Relaxed structures: InAs0.3125P0.6875/Zn0.625Cd0.375Se on InP(110)

Each layer is strained to the substrate's lattice, and an alloy is one quasirandom cell.

A superlattice of the two layers (As10Cd12In32P22Se32Zn20), relaxed in r2SCAN:
128
Lattice="8.3226 0 0 0 11.77 0 0 0 33.2595" pbc="T T T"
As 6.256 4.305 0.948
As 2.065 4.297 0.974
In 0.003 0.006 1.134
In 4.158 5.811 1.105
P 2.083 10.365 1.118
P 6.237 10.37 1.141
In 4.155 0.023 1.242
In 0.001 5.842 1.216
In 2.123 3.011 3.246
In 6.196 2.969 3.184
P 0.007 7.399 3.229
As 4.154 7.384 3.191
In 2.044 8.92 3.203
In 6.278 8.905 3.219
As 0.009 1.497 3.26
P 4.149 1.491 3.301
P 2.077 4.45 5.35
As 6.245 4.447 5.336
In 4.161 -0.001 5.367
In 4.121 5.946 5.382
In 0.039 5.971 5.357
P 2.084 10.298 5.35
P 6.237 10.298 5.356
In 8.321 11.741 5.38
P 0.009 1.449 7.442
In 2.075 2.929 7.4
In 6.246 2.892 7.434
P 4.155 7.421 7.443
P 4.151 1.452 7.459
P 0.005 7.412 7.463
In 2.081 8.877 7.461
In 6.24 8.867 7.459
In 0.005 0.004 9.532
In 4.158 5.958 9.508
In 4.154 0.025 9.579
As 2.076 4.415 9.557
As 6.246 4.42 9.554
In 0.003 5.986 9.577
P 2.082 10.321 9.558
P 6.239 10.323 9.558
P 4.15 1.446 11.702
As 0.008 1.456 11.709
In 6.196 2.939 11.703
In 2.123 2.975 11.741
P 0.006 7.403 11.699
As 4.157 7.397 11.682
In 2.043 8.918 11.68
In 6.281 8.91 11.683
In 4.162 0.026 13.824
P 2.077 4.423 13.841
In 4.121 5.93 13.847
In 0.041 5.954 13.808
P 2.076 10.33 13.803
P 6.247 10.328 13.8
In -0.001 0.011 13.886
As 6.246 4.423 13.851
In 2.065 8.807 15.83
In 6.26 8.788 15.813
In 6.261 2.829 15.918
In 2.065 2.871 15.864
P 4.154 7.404 15.895
P 0.014 1.392 16.013
P 4.151 1.422 15.954
P 0.009 7.326 15.956
Zn 4.155 0.044 17.837
Zn 0.011 0.029 17.909
Cd 4.166 5.927 17.921
Zn 0.009 5.956 17.853
Se 1.968 4.411 18.045
Se 2.085 10.383 17.988
Se 6.242 10.389 17.963
Se 6.365 4.416 18.064
Se 4.164 1.551 19.794
Se 0 7.445 19.85
Zn 2.047 2.833 19.949
Zn 2.048 8.865 19.94
Zn 6.279 8.879 19.919
Se 0.002 1.434 19.951
Zn 6.279 2.834 19.956
Se 4.166 7.575 20.006
Cd 4.163 5.769 21.94
Cd 8.322 5.776 21.91
Se 1.963 10.342 21.898
Se 6.363 10.342 21.89
Zn 0.001 0.044 21.976
Cd 4.163 0.041 21.961
Se 2.08 4.148 22.011
Se 6.243 4.147 22.018
Se 4.162 7.331 24.045
Se 0 1.405 24.056
Zn 2.044 2.839 24.103
Zn 6.279 2.837 24.105
Se -0.001 7.198 24.129
Cd 2.036 8.86 24.075
Cd 6.286 8.862 24.07
Se 4.161 1.523 24.16
Zn -0.001 0.025 26.116
Zn 4.16 0.039 26.122
Se 1.961 4.296 26.103
Se 6.361 4.296 26.102
Zn -0.001 5.797 26.121
Cd 4.161 5.777 26.153
Se 2.081 10.443 26.182
Se 6.24 10.442 26.182
Se 4.16 1.57 28.022
Se -0.001 7.424 27.992
Se -0.001 1.449 28.117
Zn 2.042 2.844 28.085
Zn 6.278 2.843 28.08
Se 4.161 7.553 28.129
Zn 2.045 8.866 28.081
Zn 6.276 8.866 28.082
Se 2.077 4.169 30.14
Se 6.243 4.17 30.13
Cd 4.16 5.78 30.095
Cd 8.321 5.793 30.086
Se 1.962 10.297 30.071
Se 6.359 10.296 30.076
Cd 4.161 11.757 30.132
Zn 8.321 11.764 30.104
Se 8.321 1.445 32.131
Zn 6.27 2.889 32.239
Se 4.163 7.332 32.219
Se 4.162 1.532 32.298
Zn 2.051 2.886 32.252
Se 8.318 7.284 32.265
Cd 2.06 8.926 32.333
Cd 6.259 8.938 32.348
